Relaxed crystal structures

K2GeTeS2 (C2/m), relaxed in r2SCAN+rVV10:
{"group": "C2/m", "cell": {"a": 13.397, "b": 6.882, "c": 9.851, "beta": 126.05}, "sites": [["K", "4i", 0.075, 0, 0.3693], ["K", "4i", 0.2722, 0, 0.1443], ["Ge", "4i", 0.3796, 0, 0.817], ["Te", "4i", 0.3985, 0, 0.5768], ["S", "4g", 0, 0.2532, 0], ["S", "4i", 0.2017, 0, 0.7736]]}

TeS5 (C2), relaxed in r2SCAN+rVV10:
{"group": "C2", "cell": {"a": 7.782, "b": 4.291, "c": 9.312, "beta": 89.86}, "sites": [["Te", "2a", 0, 0.235, 0], ["S", "4c", 0.0929, 0.8671, 0.187], ["S", "4c", 0.9005, 0.8787, 0.3425], ["S", "2b", 0, 0.1657, 0.5]]}

Te3S9 (R3), relaxed in r2SCAN+rVV10:
{"group": "R3", "cell": {"a": 16.016, "c": 4.573}, "sites": [["Te", "9b", 0.1092, 0.1632, 0.309], ["S", "9b", 0.2524, 0.1921, 0.0478], ["S", "9b", 0.0372, 0.2421, 0.0432], ["S", "9b", 0.2161, 0.0736, 0.7865]]}

TeS2 (C2), relaxed in r2SCAN+rVV10:
{"group": "C2", "cell": {"a": 7.456, "b": 4.508, "c": 9.809, "beta": 91.67}, "sites": [["Te", "4c", 0.8676, 0.862, 0.0992], ["S", "4c", 0.0057, 0.1903, 0.2785], ["S", "4c", 0.0954, 0.8921, 0.4263]]}

Te2S7 (C2), relaxed in r2SCAN+rVV10:
{"group": "C2", "cell": {"a": 7.503, "b": 4.486, "c": 14.21, "beta": 91.2}, "sites": [["Te", "4c", 0.8677, 0.862, 0.0685], ["S", "4c", 0.0047, 0.1909, 0.1921], ["S", "4c", 0.094, 0.8932, 0.2939], ["S", "4c", 0.9025, 0.8983, 0.3961], ["S", "2b", 0, 0.1839, 0.5]]}

Te2S7 (C2), relaxed in r2SCAN+rVV10:
{"group": "C2", "cell": {"a": 7.737, "b": 4.39, "c": 28.463, "beta": 89.86}, "sites": [["Te", "4c", 0.8674, 0.864, 0.0352], ["Te", "4c", -0.0062, 0.2654, 0.1045], ["S", "4c", 0.0888, 0.8985, 0.166], ["S", "4c", 0.8971, 0.9156, 0.2167], ["S", "4c", -0.0051, 0.1988, 0.2682], ["S", "4c", 0.0911, 0.9102, 0.3196], ["S", "4c", 0.9024, 0.9103, 0.3714], ["S", "4c", -0.0015, 0.198, 0.4227], ["S", "4c", 0.0945, 0.9102, 0.4741]]}

Te2S7 (C2), relaxed in r2SCAN+rVV10:
{"group": "C2", "cell": {"a": 12.584, "b": 4.392, "c": 14.076, "beta": 140.57}, "sites": [["Te", "4c", 0.1133, 0.861, 0.1506], ["S", "4c", 0.9714, 0.1836, 0.1708], ["S", "4c", 0.8818, 0.8785, 0.2084], ["S", "4c", 0.0742, 0.8433, 0.4407], ["S", "2b", 0, 0.1232, 0.5]]}
